Relaxed surfaces of MoAlB (Cmcm)

Miller indices refer to the conventional cell with roughly a = 3.2 Å, b = 14.0 Å, c = 3.1 Å. A slab's termination, or an adsorbate's site, needn't be the most stable one. Unless it was free, the lattice is the bulk crystal's, which may come from another functional.

A (010) slab with H added as an adsorbate (Al16B16HMo16), relaxed in r2SCAN with the first 32 atoms held:
49
Lattice="0 6.4085 0 -6.1969 -3.2042 0 0 0 27.1112" pbc="T T F"
Al -5.422 0 6.052
Al -2.324 0 6.052
Al -5.422 3.204 6.052
Al -2.324 3.204 6.052
Mo -3.873 -1.602 7.577
Mo -3.873 1.602 7.577
Mo -0.775 1.602 7.577
Mo -0.775 4.806 7.577
B -5.422 0 8.34
B -2.324 0 8.34
B -5.422 3.204 8.34
B -2.324 3.204 8.34
B -3.873 0 9.281
B -0.775 0 9.281
B -3.873 3.204 9.281
B -0.775 3.204 9.281
Mo -5.422 -1.602 10.059
Mo -5.422 1.602 10.059
Mo -2.324 1.602 10.059
Mo -2.324 4.806 10.059
Al -3.873 0 11.587
Al -0.775 0 11.587
Al -3.873 3.204 11.587
Al -0.775 3.204 11.587
Al -5.422 -1.602 13.024
Al -5.422 1.602 13.024
Al -2.324 1.602 13.024
Al -2.324 4.806 13.024
Mo -3.873 0 14.552
Mo -0.775 0 14.552
Mo -3.873 3.204 14.552
Mo -0.775 3.204 14.552
B -5.418 -1.602 15.337
B -5.421 1.602 15.329
B -2.325 1.602 15.329
B -2.328 4.806 15.338
B -3.873 -1.603 16.296
B -3.873 1.602 16.268
B -0.782 1.602 16.266
B -0.767 4.806 16.266
Mo -5.411 -0.006 17.04
Mo -2.335 -0.006 17.04
Mo -5.411 3.209 17.041
Mo -2.335 3.21 17.041
Al -3.873 1.602 18.541
Al -0.778 1.602 18.536
Al -0.772 4.806 18.536
Al -3.873 -1.603 18.784
H -3.873 -1.602 20.381
